Relaxed point defects in HoIrPtSi2 (P4/nmm)

Each is one defect in a periodic cell, named by the atoms that it adds and removes. Nearby atoms may have rearranged, and its site needn't be the most stable one. Unless it was free, the lattice is the bulk crystal's, which may come from another functional.

One interstitial H atom (HHo4Ir4Pt4Si8), relaxed in r2SCAN with the lattice free:
21
Lattice="-4.0882 -4.1129 0 -8.1765 0 0 20.4412 0 -9.9413" pbc="T T T"
Ir 11.265 -3.049 -9.932
Ir 15.353 -3.049 -9.932
Ir 13.309 -0.992 -9.924
Ir 17.398 -0.992 -9.893
Si 11.276 -0.992 -8.63
Si 15.342 -0.992 -8.63
Ho 9.221 -3.103 -7.462
Ho 5.133 -2.994 -7.462
Pt 7.209 -0.992 -6.235
Pt 11.234 -0.992 -6.235
Si 3.089 -3.049 -4.965
Si 7.177 -3.049 -4.965
Si 5.133 -0.992 -4.985
Si 1.045 -0.992 -4.919
Pt 1.045 -3.085 -3.672
Pt -3.044 -3.013 -3.672
Ho -1.002 -0.992 -2.496
Ho 3.092 -0.992 -2.496
H 1.045 -0.992 -1.662
Si -7.132 -3.114 -1.266
Si -3.044 -2.983 -1.266
